Relaxed surfaces of IrO2 (Pa-3)

Miller indices refer to the conventional cell with roughly a = 4.9 Å. A slab's termination, or an adsorbate's site, needn't be the most stable one. Unless it was free, the lattice is the bulk crystal's, which may come from another functional.

A (100) slab with O added as an adsorbate (Ir16O33), relaxed in RPBE with the first 24 atoms held:
49
Lattice="4.9524 4.9524 0 -4.9524 4.9524 0 0 0 23.2497" pbc="T T F"
O 1.557 1.558 5.905
O -4.033 4.034 5.905
O 0.919 4.034 5.905
O 1.557 6.51 5.905
Ir 0.103 2.485 6.686
Ir -2.579 4.961 6.686
Ir 2.374 4.961 6.686
Ir 0.103 7.437 6.686
O -0.758 0.782 7.373
O -1.718 3.258 7.373
O 3.234 3.258 7.373
O -0.758 5.734 7.373
O 0.721 3.251 8.44
O -3.197 5.727 8.44
O 1.755 5.727 8.44
O 0.721 8.203 8.44
Ir -0.016 0.052 9.12
Ir -2.46 2.528 9.12
Ir 2.492 2.528 9.12
Ir -0.016 5.004 9.12
O -0.749 1.78 9.878
O -1.727 4.256 9.878
O 3.225 4.256 9.878
O -0.749 6.732 9.878
O 1.735 1.794 10.879
O -4.206 4.257 10.866
O 0.756 4.254 10.875
O 1.726 6.718 10.869
Ir 0.023 2.529 11.622
Ir -2.501 5.012 11.62
Ir 2.476 4.986 11.627
Ir 0.007 7.491 11.628
O -0.727 0.774 12.299
O -1.756 3.255 12.282
O -0.733 5.737 12.292
O 3.233 3.249 12.401
O 0.76 3.275 13.372
O -3.268 5.707 13.373
O 1.738 5.747 13.365
O 0.761 8.23 13.362
Ir -2.375 2.534 14.033
Ir -0.08 5.002 14.016
Ir 4.813 4.971 14.063
Ir -2.438 7.402 14.238
O -0.758 6.629 14.743
O -0.946 1.588 14.81
O -1.568 4.1 14.789
O 3.437 4.052 14.938
O 1.629 2.048 15.719
